Relaxed structures: Im-3m W(111) on I4/mmm In(101)

4 cells of W(111) on 7 of In(101), with [1-10] along [15-1]; the film is strained by −1.5% and −2.1% in the plane and +1.7% along its normal. The learned potential PET-MAD placed the film on the substrate, for up to three pairs of terminations. DFT then relaxed up to 6 Å on each side of the interface, with the rest of the substrate held and the rest of the film rigid, and the same atoms of each slab alone.

The strained slab of Im-3m W(111) alone (W52), relaxed in r2SCAN+rVV10:
52
Lattice="-8.2675 2.8819 0 -6.614 -5.7638 0 0 0 24" pbc="T T F"
W -5.775 -3.344 6.675
W -9.909 -1.903 6.675
W -2.468 -0.462 6.675
W -6.602 0.979 6.675
W -6.592 -5.742 7.429
W -10.726 -4.301 7.429
W -3.285 -2.86 7.429
W -7.419 -1.419 7.429
W -8.236 -3.819 8.191
W -12.369 -2.378 8.191
W -4.929 -0.937 8.191
W -9.062 0.504 8.191
W -5.762 -3.34 9.209
W -9.896 -1.899 9.209
W -2.455 -0.458 9.209
W -6.589 0.983 9.209
W -6.587 -5.741 10.115
W -10.721 -4.3 10.115
W -3.28 -2.859 10.115
W -7.414 -1.418 10.115
W -8.24 -3.819 11.056
W -12.374 -2.379 11.056
W -4.933 -0.938 11.056
W -9.067 0.503 11.056
W -5.763 -3.339 11.998
W -9.896 -1.899 11.998
W -2.455 -0.458 11.998
W -6.589 0.983 11.998
W -6.589 -5.741 12.928
W -10.723 -4.3 12.928
W -3.282 -2.86 12.928
W -7.416 -1.419 12.928
W -8.242 -3.82 13.855
W -12.376 -2.379 13.855
W -4.935 -0.938 13.855
W -9.069 0.503 13.855
W -5.761 -3.34 14.787
W -9.895 -1.899 14.787
W -2.454 -0.458 14.787
W -6.588 0.983 14.787
W -10.721 -4.302 15.751
W -14.855 -2.861 15.751
W -7.414 -1.42 15.751
W -11.548 0.021 15.751
W -8.24 -3.821 16.574
W -12.374 -2.38 16.574
W -4.934 -0.939 16.574
W -9.067 0.502 16.574
W -5.761 -3.339 17.323
W -9.894 -1.898 17.323
W -2.454 -0.457 17.323
W -6.587 0.984 17.323
